Relaxed crystal structures

Na2LiScH6 (R3), relaxed in r2SCAN:
{"group": "R3", "cell": {"a": 5.497, "c": 13.673}, "sites": [["Na", "3a", 0, 0, 0.27], ["Na", "3a", 0, 0, 0.7699], ["Sc", "3a", 0, 0, 0.0038], ["Li", "3a", 0, 0, 0.5028], ["H", "9b", 0.082, 0.3426, 0.0758], ["H", "9b", -0.3581, -0.0931, 0.5792]]}

ScH3 (R-3c), relaxed in r2SCAN:
{"group": "R-3c", "cell": {"a": 4.628, "c": 14.789}, "sites": [["Sc", "6b", 0, 0, 0], ["H", "18e", 0.6528, 0, 0.25]]}

KNaMg2H6 (Pmma), relaxed in PBEsol:
{"group": "Pmma", "cell": {"a": 5.528, "b": 7.798, "c": 5.528}, "sites": [["K", "2e", 0.25, 0, 0.2482], ["Na", "2f", 0.25, 0.5, 0.2425], ["Mg", "4k", 0.25, 0.257, 0.7515], ["H", "2e", 0.25, 0, 0.7322], ["H", "2f", 0.25, 0.5, 0.7911], ["H", "4g", 0, 0.2446, 0], ["H", "4h", 0, 0.2731, 0.5]]}

Na3AlH6 (R-3), relaxed in PBEsol:
{"group": "R-3", "cell": {"a": 5.462, "c": 13.109}, "sites": [["Na", "3a", 0, 0, 0], ["Na", "6c", 0, 0, 0.2598], ["Al", "3b", 0, 0, 0.5], ["H", "18f", 0.0472, 0.2841, 0.5777]]}

KSrH3 (R3c), relaxed in r2SCAN:
{"group": "R3c", "cell": {"a": 6.642, "c": 16.444}, "sites": [["K", "6a", 0, 0, 0.27], ["Sr", "6a", 0, 0, 0.0016], ["H", "18b", 0.0838, 0.354, 0.0738]]}

RbNa2AlH6 (R3), relaxed in PBEsol:
{"group": "R3", "cell": {"a": 5.659, "c": 13.714}, "sites": [["Na", "3a", 0, 0, 0.238], ["Rb", "3a", 0, 0, 0.7466], ["Al", "3a", 0, 0, -0.0025], ["Na", "3a", 0, 0, 0.4964], ["H", "9b", 0.1329, 0.2919, 0.0732], ["H", "9b", -0.1228, -0.294, -0.0768]]}

RbNa2AlH6 (R3m), relaxed in r2SCAN:
{"group": "R3m", "cell": {"a": 5.692, "c": 13.767}, "sites": [["Rb", "3a", 0, 0, 0], ["Na", "3a", 0, 0, 0.2502], ["Na", "3a", 0, 0, 0.5108], ["Al", "3a", 0, 0, 0.7488], ["H", "9b", 0.146, 0.854, 0.8224], ["H", "9b", 0.1887, 0.8113, 0.34]]}

KNa2AlH6 (R3), relaxed in PBEsol:
{"group": "R3", "cell": {"a": 5.586, "c": 13.482}, "sites": [["Na", "3a", 0, 0, 0.24], ["K", "3a", 0, 0, 0.7486], ["Al", "3a", 0, 0, -0.0008], ["Na", "3a", 0, 0, 0.4984], ["H", "9b", 0.1048, 0.2914, 0.0755], ["H", "9b", -0.0877, -0.2924, -0.0762]]}

RbZnH3 (R3m), relaxed in r2SCAN:
{"group": "R3m", "cell": {"a": 6.031, "c": 8.299}, "sites": [["Rb", "3a", 0, 0, 0], ["Zn", "3a", 0, 0, 0.4231], ["H", "9b", 0.1522, 0.3044, 0.4032]]}

KZnH3 (R3m), relaxed in r2SCAN:
{"group": "R3m", "cell": {"a": 5.758, "c": 7.99}, "sites": [["K", "3a", 0, 0, 0], ["Zn", "3a", 0, 0, 0.4324], ["H", "9b", 0.1589, 0.3178, 0.4065]]}

NaLiMg2H6 (R3), relaxed in PBEsol:
{"group": "R3", "cell": {"a": 5.168, "c": 13.414}, "sites": [["Li", "3a", 0, 0, 0.299], ["Na", "3a", 0, 0, 0.7636], ["Mg", "3a", 0, 0, -0.0019], ["Mg", "3a", 0, 0, 0.506], ["H", "9b", 0.0907, 0.3578, 0.0712], ["H", "9b", -0.342, -0.0393, 0.578]]}
